Relaxed structures: In0.1875Al0.75Ga0.0625As/Al0.25Ga0.75As0.8125Sb0.1875 on GaAs(001)

Each layer is strained to the substrate's lattice, and an alloy is one quasirandom cell.

A superlattice of the two layers (Al25As43Ga19In4Sb5), relaxed in r2SCAN:
96
Lattice="7.9917 0 0 0 7.9917 0 0 0 34.9587" pbc="T T T"
Al 3.999 3.997 0.664
Al 3.975 7.989 0.736
Ga 7.978 4.069 0.781
In 0.019 7.911 0.844
As 2.038 4.009 2.144
As 5.944 4.018 2.166
As 2.128 0.003 2.318
As 5.866 7.986 2.289
Al 2.032 2.05 3.639
Al 5.955 2.038 3.634
Al 2.049 5.956 3.629
Al 5.932 5.968 3.656
As 7.99 2.103 4.997
As 0.012 5.895 4.964
As 3.993 2.015 5.122
As 3.971 5.982 5.124
Al 0.022 4.016 6.512
Al 3.979 4.006 6.54
In 0.024 7.979 6.515
Al 3.97 7.986 6.541
As 5.993 4.096 7.89
As 2.006 3.997 7.986
As 5.899 7.896 8.006
As 2.091 0.007 8.103
Al 2.033 2.038 9.471
In 5.958 2.039 9.463
Al 2.03 5.961 9.466
Al 5.961 5.954 9.46
As 7.988 5.895 10.826
As 0.094 2.097 10.917
As 3.999 5.97 10.947
As 3.897 2.017 11.041
Ga 0.019 4.015 12.396
Al 3.981 4.015 12.432
In 0.003 7.97 12.382
Al 3.99 7.971 12.391
As 6.004 3.998 13.829
As 5.898 0.004 13.908
As 1.992 4.016 13.868
As 2.093 7.98 13.901
Al 2.01 1.995 15.275
Al 5.985 2.02 15.294
Al 1.996 6.004 15.295
Al 5.992 5.977 15.282
As 0.013 1.978 16.698
As 3.986 2.007 16.722
As 0 6.017 16.708
As 3.992 5.991 16.686
Al 0.101 3.996 18.088
Ga 3.923 4.024 18.108
Ga 4.009 7.969 18.135
Al 7.98 0.003 18.169
As 2.014 7.979 19.549
As 2.01 4.024 19.605
Sb 5.993 4.006 19.625
As 5.977 7.969 19.613
Al 2.093 1.978 20.951
Ga 2.006 6.035 21.049
Ga 5.89 1.902 21.097
Ga 5.99 6.075 21.168
Sb 0.034 1.963 22.532
As 3.941 1.957 22.54
As 0.039 6.047 22.538
As 3.961 6.029 22.54
Ga 3.913 3.995 23.914
Ga 0.096 4.092 23.983
Ga 3.974 7.985 24.026
Al 0.006 7.903 24.111
As 2.019 4.011 25.469
Sb 5.983 4.007 25.47
As 2.009 7.978 25.475
As 5.973 7.973 25.487
Ga 2.001 1.979 26.884
Ga 2.013 6.013 26.9
Ga 5.995 1.909 26.988
Ga 5.979 6.075 27.007
As 0.039 1.955 28.37
As 3.963 1.954 28.362
As 0.035 6.026 28.368
As 3.96 6.034 28.357
Al 0.105 3.991 29.73
Ga 3.919 4.011 29.692
Ga 3.969 7.969 29.84
Al 0.025 7.984 29.853
As 2.035 4.008 31.225
Sb 5.97 4.001 31.231
As 2.007 7.969 31.296
As 5.98 7.96 31.259
Al 2.118 2.011 32.638
Ga 5.874 1.905 32.72
Ga 2.016 5.971 32.73
Ga 5.972 6.055 32.802
Sb 0.012 2.056 34.144
As 3.968 1.97 34.229
As 0.013 5.926 34.161
As 3.977 6.016 34.228
